Relaxed structures from a DFT study of interstitial S at the 1/2⟨110⟩ edge dislocation in Cu (Fm-3m)

They can include metastable forms and reference structures, such as a clean host or a free molecule. Learned potentials proposed many of the starting structures, and made any amorphous part.

The defect in the dipole's cell (Cu744S), relaxed in PBEsol with the first 506 atoms held:
745
Lattice="39.2928 0 0 0.0652 24.6673 2.1821 0 0 8.7284" pbc="T T T"
Cu 5.089 1.185 0.643
Cu 7.713 1.241 0.63
Cu 12.999 1.242 0.629
Cu 15.63 1.194 0.639
Cu 10.354 1.254 0.627
Cu 18.799 7.198 0.646
Cu 33.928 0.782 0.716
Cu 36.534 0.855 0.705
Cu 39.145 0.963 0.687
Cu 2.47 1.083 0.664
Cu 18.251 1.096 0.66
Cu 4.413 7.314 0.707
Cu 16.393 7.328 0.745
Cu 6.801 7.376 0.841
Cu 14.007 7.36 0.882
Cu 9.194 7.347 0.952
Cu 11.606 7.337 0.968
Cu 11.69 3.262 1.247
Cu 1.09 3.043 1.344
Cu 19.637 3.057 1.338
Cu 3.714 3.163 1.313
Cu 6.355 3.248 1.277
Cu 14.358 3.248 1.267
Cu 17.007 3.177 1.303
Cu 9.016 3.266 1.251
Cu 25.071 9.005 1.345
Cu 27.552 8.967 1.328
Cu 30.038 8.955 1.322
Cu 32.524 8.962 1.328
Cu 35.009 8.998 1.342
Cu 32.599 2.797 1.386
Cu 35.184 2.846 1.381
Cu 37.776 2.931 1.367
Cu 22.6 9.085 1.366
Cu 37.483 9.075 1.36
Cu 0.648 9.191 1.385
Cu 20.147 9.207 1.397
Cu 3.089 9.328 1.43
Cu 17.708 9.346 1.448
Cu 37.361 15.303 1.44
Cu 5.526 9.432 1.498
Cu 15.269 9.433 1.52
Cu 0.508 15.44 1.487
Cu 2.964 15.559 1.514
Cu 5.437 15.64 1.531
Cu 15.375 15.643 1.532
Cu 7.921 15.679 1.546
Cu 12.893 15.679 1.548
Cu 10.399 9.442 1.607
Cu 12.832 9.444 1.587
Cu 7.966 9.455 1.571
Cu 10.407 15.689 1.554
Cu 10.356 5.27 1.825
Cu 13.034 5.269 1.841
Cu 4.961 5.233 1.935
Cu 15.742 5.24 1.909
Cu 7.671 5.276 1.856
Cu 21.044 5.02 2.031
Cu 38.989 5.01 2.039
Cu 2.3 5.124 2.001
Cu 18.425 5.138 1.986
Cu 28.745 4.833 2.072
Cu 31.298 4.831 2.073
Cu 23.625 4.925 2.056
Cu 26.189 4.862 2.068
Cu 33.853 4.858 2.071
Cu 36.414 4.918 2.061
Cu 33.744 11.046 2.075
Cu 36.209 11.102 2.103
Cu 38.665 11.208 2.132
Cu 1.818 11.341 2.164
Cu 18.982 11.357 2.171
Cu 4.266 11.46 2.203
Cu 6.72 11.522 2.248
Cu 16.533 11.468 2.212
Cu 36.041 17.319 2.158
Cu 38.456 17.451 2.243
Cu 35.344 23.451 2.234
Cu 37.963 23.549 2.213
Cu 1.288 23.669 2.191
Cu 3.9 23.779 2.171
Cu 16.947 23.789 2.17
Cu 6.506 23.856 2.16
Cu 9.114 23.892 2.158
Cu 11.727 23.894 2.159
Cu 14.338 23.862 2.16
Cu 9.175 11.532 2.286
Cu 11.625 11.528 2.291
Cu 14.078 11.518 2.26
Cu 1.626 17.575 2.27
Cu 4.123 17.67 2.273
Cu 6.636 17.729 2.274
Cu 14.188 17.732 2.275
Cu 9.154 17.755 2.276
Cu 11.671 17.755 2.277
Cu 3.779 1.138 2.835
Cu 6.399 1.22 2.817
Cu 14.316 1.224 2.814
Cu 16.941 1.15 2.831
Cu 9.031 1.251 2.81
Cu 11.678 1.251 2.809
Cu 24.998 6.94 2.784
Cu 27.512 6.899 2.781
Cu 30.03 6.886 2.78
Cu 32.547 6.896 2.782
Cu 35.064 6.934 2.784
Cu 22.495 7.017 2.787
Cu 37.572 7.008 2.784
Cu 0.765 7.115 2.794
Cu 20.02 7.13 2.805
Cu 3.209 7.248 2.841
Cu 34.956 13.138 2.828
Cu 35.231 0.814 2.894
Cu 37.838 0.906 2.879
Cu 1.16 1.023 2.858
Cu 17.591 7.269 2.869
Cu 37.408 13.226 2.871
Cu 0.561 13.357 2.907
Cu 3.01 13.484 2.937
Cu 5.608 7.36 2.953
Cu 15.2 7.36 2.996
Cu 5.47 13.57 2.965
Cu 7.936 13.607 2.993
Cu 10.403 13.612 3.007
Cu 12.869 13.604 2.997
Cu 15.334 13.572 2.97
Cu 0.148 19.567 3.039
Cu 2.738 19.674 3.008
Cu 5.306 19.753 2.991
Cu 7.864 19.8 2.985
Cu 10.417 19.815 2.985
Cu 12.971 19.803 2.987
Cu 15.529 19.76 2.993
Cu 12.81 7.347 3.118
Cu 7.995 7.365 3.088
Cu 36.807 19.45 3.092
Cu 10.399 7.336 3.155
Cu 7.683 3.263 3.444
Cu 10.353 3.264 3.428
Cu 13.026 3.259 3.437
Cu 39.077 2.984 3.539
Cu 2.4 3.104 3.512
Cu 18.324 3.12 3.504
Cu 5.032 3.214 3.477
Cu 15.685 3.222 3.467
Cu 23.833 9.04 3.537
Cu 26.311 8.982 3.518
Cu 28.795 8.958 3.506
Cu 31.281 8.956 3.506
Cu 33.767 8.975 3.517
Cu 36.248 9.031 3.533
Cu 33.891 2.817 3.567
Cu 36.479 2.884 3.558
Cu 21.371 9.142 3.562
Cu 38.715 9.129 3.553
Cu 1.87 9.259 3.587
Cu 18.926 9.278 3.602
Cu 4.307 9.389 3.643
Cu 36.143 15.245 3.589
Cu 38.58 15.371 3.648
Cu 14.05 9.445 3.74
Cu 16.489 9.4 3.664
Cu 6.747 9.452 3.719
Cu 1.733 15.503 3.684
Cu 4.199 15.605 3.705
Cu 6.678 15.664 3.721
Cu 9.164 15.687 3.733
Cu 11.65 15.686 3.735
Cu 14.135 15.665 3.723
Cu 38.032 21.527 3.731
Cu 1.356 21.648 3.703
Cu 3.956 21.751 3.683
Cu 6.545 21.821 3.673
Cu 14.296 21.827 3.674
Cu 9.128 21.856 3.671
Cu 11.711 21.858 3.672
Cu 9.183 9.448 3.778
Cu 11.615 9.441 3.786
Cu 9.018 5.274 4.016
Cu 11.693 5.269 4.009
Cu 17.093 5.196 4.133
Cu 6.315 5.265 4.074
Cu 14.385 5.262 4.051
Cu 24.909 4.889 4.246
Cu 35.132 4.884 4.25
Cu 22.338 4.968 4.228
Cu 37.699 4.961 4.234
Cu 0.993 5.065 4.204
Cu 19.741 5.077 4.194
Cu 3.622 5.183 4.154
Cu 32.511 11.035 4.245
Cu 27.468 4.844 4.253
Cu 30.021 4.828 4.255
Cu 32.575 4.841 4.255
Cu 34.978 11.068 4.271
Cu 37.438 11.149 4.3
Cu 0.595 11.273 4.329
Cu 5.203 23.822 4.347
Cu 15.642 23.831 4.346
Cu 7.809 23.879 4.34
Cu 10.42 23.897 4.341
Cu 13.033 23.882 4.341
Cu 3.041 11.406 4.365
Cu 17.758 11.419 4.373
Cu 5.492 11.499 4.407
Cu 15.305 11.501 4.418
Cu 37.243 17.382 4.391
Cu 0.389 17.517 4.444
Cu 36.653 23.495 4.406
Cu 39.272 23.609 4.384
Cu 2.595 23.727 4.363
Cu 7.948 11.531 4.452
Cu 10.4 11.53 4.475
Cu 12.851 11.526 4.461
Cu 2.872 17.626 4.455
Cu 5.379 17.704 4.455
Cu 7.895 17.745 4.457
Cu 12.93 17.747 4.459
Cu 15.445 17.709 4.456
Cu 10.413 17.758 4.459
Cu 2.47 1.083 5.029
Cu 18.251 1.096 5.024
Cu 5.089 1.185 5.007
Cu 7.713 1.241 4.994
Cu 12.999 1.242 4.993
Cu 15.63 1.194 5.003
Cu 10.354 1.254 4.991
Cu 26.254 6.915 4.964
Cu 28.771 6.889 4.962
Cu 31.288 6.888 4.963
Cu 33.806 6.911 4.966
Cu 23.744 6.974 4.967
Cu 36.32 6.966 4.966
Cu 21.253 7.069 4.975
Cu 38.819 7.058 4.969
Cu 1.993 7.179 4.992
Cu 18.799 7.198 5.011
Cu 36.183 13.174 5.033
Cu 33.928 0.782 5.08
Cu 36.534 0.855 5.07
Cu 39.145 0.963 5.051
Cu 4.413 7.314 5.071
Cu 16.393 7.328 5.109
Cu 38.631 13.289 5.072
Cu 1.784 13.423 5.105
Cu 4.239 13.533 5.133
Cu 16.565 13.54 5.136
Cu 6.801 7.376 5.206
Cu 14.007 7.36 5.246
Cu 6.703 13.594 5.162
Cu 9.17 13.612 5.185
Cu 11.636 13.61 5.187
Cu 14.101 13.593 5.167
Cu 38.132 19.508 5.243
Cu 1.447 19.623 5.204
Cu 4.023 19.717 5.18
Cu 6.586 19.781 5.169
Cu 9.141 19.811 5.166
Cu 11.694 19.812 5.167
Cu 14.249 19.785 5.171
Cu 9.194 7.347 5.316
Cu 11.606 7.337 5.332
Cu 6.355 3.248 5.641
Cu 14.358 3.248 5.632
Cu 9.016 3.266 5.615
Cu 11.69 3.262 5.612
Cu 35.184 2.846 5.746
Cu 37.776 2.931 5.731
Cu 1.09 3.043 5.708
Cu 19.637 3.057 5.702
Cu 3.714 3.163 5.677
Cu 17.007 3.177 5.668
Cu 25.071 9.005 5.709
Cu 27.552 8.967 5.693
Cu 30.038 8.955 5.686
Cu 32.524 8.962 5.692
Cu 35.009 8.998 5.707
Cu 22.6 9.085 5.73
Cu 37.483 9.075 5.724
Cu 32.599 2.797 5.75
Cu 0.648 9.191 5.75
Cu 20.147 9.207 5.761
Cu 3.089 9.328 5.794
Cu 17.708 9.346 5.812
Cu 37.361 15.303 5.804
Cu 5.526 9.432 5.862
Cu 15.269 9.433 5.884
Cu 7.966 9.455 5.936
Cu 0.508 15.44 5.851
Cu 2.964 15.559 5.878
Cu 5.437 15.64 5.896
Cu 15.375 15.643 5.896
Cu 7.921 15.679 5.91
Cu 10.407 15.689 5.918
Cu 12.893 15.679 5.912
Cu 36.717 21.469 5.93
Cu 39.343 21.589 5.898
Cu 2.658 21.703 5.874
Cu 5.251 21.791 5.859
Cu 7.837 21.843 5.854
Cu 13.003 21.847 5.855
Cu 15.589 21.798 5.86
Cu 10.42 21.861 5.854
Cu 10.399 9.442 5.971
Cu 12.832 9.444 5.951
Cu 7.671 5.276 6.22
Cu 10.356 5.27 6.189
Cu 13.034 5.268 6.205
Cu 18.425 5.138 6.35
Cu 4.961 5.233 6.299
Cu 15.742 5.24 6.273
Cu 28.745 4.833 6.436
Cu 31.298 4.831 6.437
Cu 23.625 4.925 6.421
Cu 26.189 4.862 6.432
Cu 33.853 4.858 6.435
Cu 36.414 4.918 6.425
Cu 21.044 5.02 6.395
Cu 38.989 5.01 6.403
Cu 2.3 5.124 6.365
Cu 33.744 11.046 6.439
Cu 36.209 11.102 6.468
Cu 38.665 11.208 6.496
Cu 1.818 11.341 6.528
Cu 18.982 11.357 6.535
Cu 36.041 17.319 6.522
Cu 3.9 23.779 6.536
Cu 16.947 23.789 6.534
Cu 6.506 23.856 6.524
Cu 9.114 23.892 6.523
Cu 11.727 23.894 6.523
Cu 14.338 23.862 6.525
Cu 4.266 11.46 6.567
Cu 6.72 11.522 6.612
Cu 9.175 11.532 6.65
Cu 14.078 11.518 6.624
Cu 16.533 11.468 6.577
Cu 38.456 17.451 6.607
Cu 1.626 17.575 6.634
Cu 4.123 17.67 6.637
Cu 6.636 17.729 6.638
Cu 14.188 17.732 6.639
Cu 9.154 17.755 6.641
Cu 11.671 17.755 6.642
Cu 35.344 23.451 6.598
Cu 37.963 23.549 6.577
Cu 1.288 23.669 6.555
Cu 11.625 11.528 6.655
Cu 24.998 6.94 7.148
Cu 27.512 6.899 7.145
Cu 30.03 6.886 7.144
Cu 32.547 6.896 7.146
Cu 35.064 6.934 7.148
Cu 37.572 7.008 7.148
Cu 37.838 0.906 7.243
Cu 1.16 1.023 7.222
Cu 3.779 1.138 7.199
Cu 6.399 1.22 7.181
Cu 14.316 1.224 7.178
Cu 16.941 1.15 7.195
Cu 9.031 1.251 7.173
Cu 11.678 1.251 7.173
Cu 22.495 7.017 7.151
Cu 0.765 7.115 7.157
Cu 20.02 7.13 7.168
Cu 3.209 7.248 7.204
Cu 17.591 7.269 7.233
Cu 34.956 13.138 7.192
Cu 37.408 13.226 7.235
Cu 35.231 0.814 7.258
Cu 5.608 7.36 7.316
Cu 0.561 13.357 7.271
Cu 3.01 13.484 7.302
Cu 5.47 13.57 7.33
Cu 15.334 13.572 7.334
Cu 7.864 19.8 7.349
Cu 10.417 19.815 7.349
Cu 15.2 7.36 7.36
Cu 7.936 13.607 7.357
Cu 10.403 13.612 7.371
Cu 12.869 13.604 7.362
Cu 0.148 19.567 7.403
Cu 2.738 19.674 7.372
Cu 5.306 19.753 7.355
Cu 12.971 19.803 7.351
Cu 15.529 19.76 7.357
Cu 10.399 7.336 7.519
Cu 12.809 7.347 7.482
Cu 7.995 7.365 7.452
Cu 36.807 19.45 7.456
Cu 5.032 3.214 7.841
Cu 15.685 3.222 7.83
Cu 7.683 3.263 7.808
Cu 10.353 3.264 7.792
Cu 13.026 3.259 7.801
Cu 33.891 2.817 7.931
Cu 36.479 2.884 7.921
Cu 39.077 2.984 7.902
Cu 2.4 3.104 7.875
Cu 18.324 3.12 7.868
Cu 23.833 9.04 7.901
Cu 26.311 8.982 7.882
Cu 28.795 8.958 7.869
Cu 31.281 8.956 7.869
Cu 33.767 8.975 7.881
Cu 36.248 9.031 7.896
Cu 21.371 9.142 7.926
Cu 38.715 9.129 7.917
Cu 1.87 9.259 7.951
Cu 18.926 9.278 7.965
Cu 4.307 9.389 8.007
Cu 16.489 9.4 8.028
Cu 36.143 15.245 7.954
Cu 38.58 15.371 8.013
Cu 1.733 15.503 8.049
Cu 3.956 21.751 8.048
Cu 6.545 21.821 8.037
Cu 14.296 21.827 8.038
Cu 9.128 21.856 8.036
Cu 11.711 21.858 8.036
Cu 9.183 9.448 8.142
Cu 14.05 9.445 8.104
Cu 6.747 9.452 8.083
Cu 4.199 15.605 8.07
Cu 6.678 15.664 8.086
Cu 9.164 15.687 8.098
Cu 11.65 15.686 8.099
Cu 14.135 15.665 8.088
Cu 38.032 21.527 8.095
Cu 1.356 21.648 8.067
Cu 11.615 9.441 8.15
Cu 6.315 5.265 8.438
Cu 9.018 5.274 8.38
Cu 11.693 5.269 8.373
Cu 14.385 5.262 8.414
Cu 3.622 5.183 8.518
Cu 17.093 5.196 8.497
Cu 27.468 4.844 8.616
Cu 30.021 4.828 8.618
Cu 32.575 4.841 8.619
Cu 24.909 4.889 8.609
Cu 35.132 4.884 8.613
Cu 22.338 4.968 8.592
Cu 37.699 4.961 8.597
Cu 0.993 5.065 8.568
Cu 19.741 5.077 8.558
Cu 32.511 11.035 8.608
Cu 34.978 11.068 8.635
Cu 37.438 11.149 8.663
Cu 0.595 11.273 8.693
Cu 3.041 11.406 8.729
Cu 17.758 11.419 8.737
Cu 39.272 23.609 8.749
Cu 2.595 23.727 8.727
Cu 5.203 23.822 8.711
Cu 15.642 23.831 8.711
Cu 7.809 23.879 8.705
Cu 10.42 23.897 8.706
Cu 13.033 23.882 8.706
Cu 5.492 11.499 8.771
Cu 7.948 11.531 8.816
Cu 10.4 11.53 8.839
Cu 12.851 11.526 8.825
Cu 15.305 11.501 8.782
Cu 37.243 17.382 8.756
Cu 0.389 17.517 8.809
Cu 2.872 17.626 8.82
Cu 5.379 17.704 8.82
Cu 7.895 17.745 8.822
Cu 12.93 17.747 8.823
Cu 15.445 17.709 8.821
Cu 10.413 17.758 8.824
Cu 36.653 23.495 8.771
Cu 26.254 6.915 9.328
Cu 28.771 6.889 9.326
Cu 31.288 6.888 9.327
Cu 33.806 6.911 9.329
Cu 23.744 6.974 9.331
Cu 36.32 6.966 9.33
Cu 21.253 7.069 9.338
Cu 38.819 7.058 9.332
Cu 1.993 7.179 9.356
Cu 36.183 13.174 9.398
Cu 38.631 13.289 9.437
Cu 1.784 13.423 9.47
Cu 4.239 13.533 9.498
Cu 16.565 13.54 9.501
Cu 6.703 13.594 9.527
Cu 9.17 13.612 9.549
Cu 14.101 13.593 9.532
Cu 4.023 19.717 9.545
Cu 6.586 19.781 9.534
Cu 9.141 19.811 9.531
Cu 11.694 19.812 9.532
Cu 14.249 19.785 9.536
Cu 11.636 13.61 9.552
Cu 38.132 19.508 9.608
Cu 1.447 19.623 9.568
Cu 2.658 21.703 10.239
Cu 5.251 21.791 10.224
Cu 7.837 21.843 10.218
Cu 13.003 21.847 10.22
Cu 15.589 21.798 10.224
Cu 10.42 21.861 10.219
Cu 36.717 21.469 10.295
Cu 39.343 21.589 10.263
Cu 26.102 0.778 0.694
Cu 28.704 0.751 0.701
Cu 31.333 0.774 0.718
Cu 23.504 0.859 0.678
Cu 20.869 0.993 0.677
Cu 27.431 2.799 1.378
Cu 30.01 2.786 1.38
Cu 22.259 2.94 1.354
Cu 24.851 2.851 1.37
Cu 25.175 15.17 1.382
Cu 34.927 15.202 1.376
Cu 22.738 15.315 1.429
Cu 20.301 15.456 1.471
Cu 17.845 15.565 1.502
Cu 28.898 17.269 1.962
Cu 31.288 17.253 1.975
Cu 26.344 11.041 2.081
Cu 28.811 11.023 2.059
Cu 31.277 11.025 2.057
Cu 23.879 11.105 2.109
Cu 21.427 11.222 2.136
Cu 26.496 17.105 2.107
Cu 24.043 17.317 2.149
Cu 33.663 17.252 2.056
Cu 21.638 17.483 2.215
Cu 19.174 17.587 2.24
Cu 24.826 23.434 2.189
Cu 27.444 23.388 2.216
Cu 22.153 23.6 2.196
Cu 19.544 23.705 2.184
Cu 16.689 17.672 2.263
Cu 30.141 23.437 2.257
Cu 32.75 23.423 2.254
Cu 25.14 13.126 2.838
Cu 27.598 13.093 2.796
Cu 30.047 13.1 2.776
Cu 32.502 13.1 2.791
Cu 24.801 0.814 2.867
Cu 27.404 0.753 2.878
Cu 30.021 0.754 2.89
Cu 32.634 0.772 2.903
Cu 22.19 0.917 2.857
Cu 19.561 1.044 2.852
Cu 22.69 13.24 2.87
Cu 20.244 13.373 2.902
Cu 17.794 13.492 2.936
Cu 23.209 19.483 3.032
Cu 20.587 19.597 2.991
Cu 18.052 19.689 2.992
Cu 31.536 19.357 3.223
Cu 34.178 19.373 3.158
Cu 28.89 19.37 3.297
Cu 26.217 19.355 3.429
Cu 23.556 2.889 3.545
Cu 20.951 2.998 3.527
Cu 28.835 15.189 3.478
Cu 31.272 15.17 3.481
Cu 33.707 15.178 3.528
Cu 26.142 2.814 3.558
Cu 28.721 2.783 3.561
Cu 31.307 2.791 3.565
Cu 26.405 15.149 3.554
Cu 23.96 15.249 3.589
Cu 21.522 15.392 3.633
Cu 19.072 15.512 3.666
Cu 16.609 15.607 3.697
Cu 24.743 21.405 3.716
Cu 22.054 21.568 3.694
Cu 19.452 21.68 3.696
Cu 16.872 21.768 3.686
Cu 27.492 21.399 3.798
Cu 30.181 21.394 3.818
Cu 32.805 21.389 3.808
Cu 35.419 21.431 3.772
Cu 30.076 17.273 4.131
Cu 30.043 11.024 4.237
Cu 27.672 17.288 4.192
Cu 32.468 17.252 4.189
Cu 27.577 11.031 4.252
Cu 25.111 11.069 4.279
Cu 22.653 11.161 4.303
Cu 20.204 11.288 4.334
Cu 25.254 17.242 4.291
Cu 34.848 17.274 4.294
Cu 22.863 17.41 4.372
Cu 20.403 17.525 4.403
Cu 17.929 17.629 4.43
Cu 26.127 23.403 4.386
Cu 28.794 23.401 4.41
Cu 31.44 23.411 4.439
Cu 34.051 23.43 4.432
Cu 23.497 23.502 4.359
Cu 20.856 23.639 4.372
Cu 18.243 23.749 4.362
Cu 23.496 0.863 5.046
Cu 20.877 0.979 5.033
Cu 26.369 13.109 5.004
Cu 28.821 13.103 4.962
Cu 31.275 13.096 4.962
Cu 33.729 13.113 4.992
Cu 23.914 13.181 5.035
Cu 28.705 0.74 5.065
Cu 26.104 0.766 5.06
Cu 31.324 0.756 5.077
Cu 21.466 13.302 5.066
Cu 19.018 13.433 5.1
Cu 21.872 19.527 5.122
Cu 19.326 19.636 5.162
Cu 16.789 19.726 5.17
Cu 24.595 19.397 5.274
Cu 35.501 19.402 5.301
Cu 30.219 19.358 5.395
Cu 32.847 19.359 5.367
Cu 27.501 19.37 5.501
Cu 24.852 2.848 5.734
Cu 27.432 2.794 5.741
Cu 30.011 2.781 5.743
Cu 22.256 2.942 5.718
Cu 27.62 15.176 5.69
Cu 30.055 15.175 5.654
Cu 32.488 15.172 5.682
Cu 34.925 15.203 5.741
Cu 25.175 15.195 5.755
Cu 22.736 15.313 5.793
Cu 20.293 15.445 5.83
Cu 23.383 21.489 5.85
Cu 17.84 15.56 5.863
Cu 26.069 21.364 5.91
Cu 20.763 21.611 5.876
Cu 18.167 21.72 5.87
Cu 28.836 21.383 5.962
Cu 31.481 21.383 5.996
Cu 34.108 21.397 5.971
Cu 28.861 17.267 6.312
Cu 31.263 17.266 6.33
Cu 26.344 11.047 6.447
Cu 28.81 11.03 6.423
Cu 31.278 11.025 6.42
Cu 26.451 17.265 6.394
Cu 33.652 17.255 6.422
Cu 23.881 11.11 6.472
Cu 21.427 11.219 6.499
Cu 24.053 17.319 6.52
Cu 24.806 23.452 6.546
Cu 22.181 23.562 6.549
Cu 19.555 23.689 6.547
Cu 21.612 17.454 6.553
Cu 19.156 17.573 6.597
Cu 16.68 17.669 6.623
Cu 27.449 23.377 6.567
Cu 30.107 23.395 6.608
Cu 32.739 23.409 6.618
Cu 30.05 13.101 7.139
Cu 24.806 0.809 7.232
Cu 27.4 0.751 7.242
Cu 22.184 0.927 7.223
Cu 19.564 1.043 7.21
Cu 25.14 13.137 7.204
Cu 27.596 13.108 7.164
Cu 32.502 13.104 7.156
Cu 22.688 13.232 7.232
Cu 23.073 19.45 7.215
Cu 30.014 0.751 7.251
Cu 32.627 0.77 7.261
Cu 20.241 13.363 7.265
Cu 17.792 13.488 7.3
Cu 20.567 19.573 7.324
Cu 18.049 19.682 7.344
Cu 25.955 19.395 7.492
Cu 28.957 19.361 7.503
Cu 34.179 19.374 7.513
Cu 31.551 19.36 7.557
Cu 28.842 15.183 7.845
Cu 31.271 15.181 7.844
Cu 26.143 2.816 7.921
Cu 28.72 2.785 7.924
Cu 31.305 2.79 7.927
Cu 23.558 2.89 7.908
Cu 20.949 3.001 7.893
Cu 26.399 15.188 7.9
Cu 33.706 15.181 7.892
Cu 23.946 15.24 7.957
Cu 21.506 15.372 7.992
Cu 19.065 15.503 8.03
Cu 24.674 21.455 8.038
Cu 16.877 21.765 8.047
Cu 16.606 15.605 8.062
Cu 27.481 21.349 8.086
Cu 35.417 21.431 8.134
Cu 22.073 21.537 8.068
Cu 19.463 21.667 8.054
Cu 30.152 21.379 8.182
Cu 32.797 21.387 8.167
Cu 27.658 17.273 8.509
Cu 30.059 17.295 8.497
Cu 27.578 11.029 8.614
Cu 30.046 11.021 8.6
Cu 25.11 11.066 8.641
Cu 25.217 17.234 8.637
Cu 32.457 17.261 8.552
Cu 22.651 11.157 8.667
Cu 20.204 11.289 8.7
Cu 34.844 17.276 8.655
Cu 22.785 17.378 8.712
Cu 26.132 23.379 8.744
Cu 23.484 23.519 8.738
Cu 20.865 23.631 8.727
Cu 18.248 23.746 8.721
Cu 20.365 17.515 8.766
Cu 17.915 17.627 8.795
Cu 28.773 23.385 8.774
Cu 31.425 23.402 8.795
Cu 34.047 23.429 8.792
Cu 28.83 13.089 9.325
Cu 31.279 13.096 9.324
Cu 26.37 13.1 9.36
Cu 33.731 13.112 9.355
Cu 23.911 13.168 9.4
Cu 21.466 13.303 9.432
Cu 23.983 19.453 9.356
Cu 19.021 13.435 9.466
Cu 21.698 19.529 9.527
Cu 19.27 19.641 9.53
Cu 16.775 19.727 9.536
Cu 28.031 19.412 9.682
Cu 32.882 19.361 9.73
Cu 35.504 19.401 9.664
Cu 30.363 19.37 9.771
S 25.957 19.055 9.945
Cu 27.639 15.143 10.037
Cu 30.066 15.172 10.016
Cu 32.494 15.168 10.045
Cu 20.725 21.642 10.249
Cu 18.154 21.729 10.235
Cu 26.116 21.359 10.283
Cu 34.119 21.403 10.336
Cu 23.336 21.553 10.283
Cu 31.518 21.409 10.367
Cu 28.901 21.462 10.393
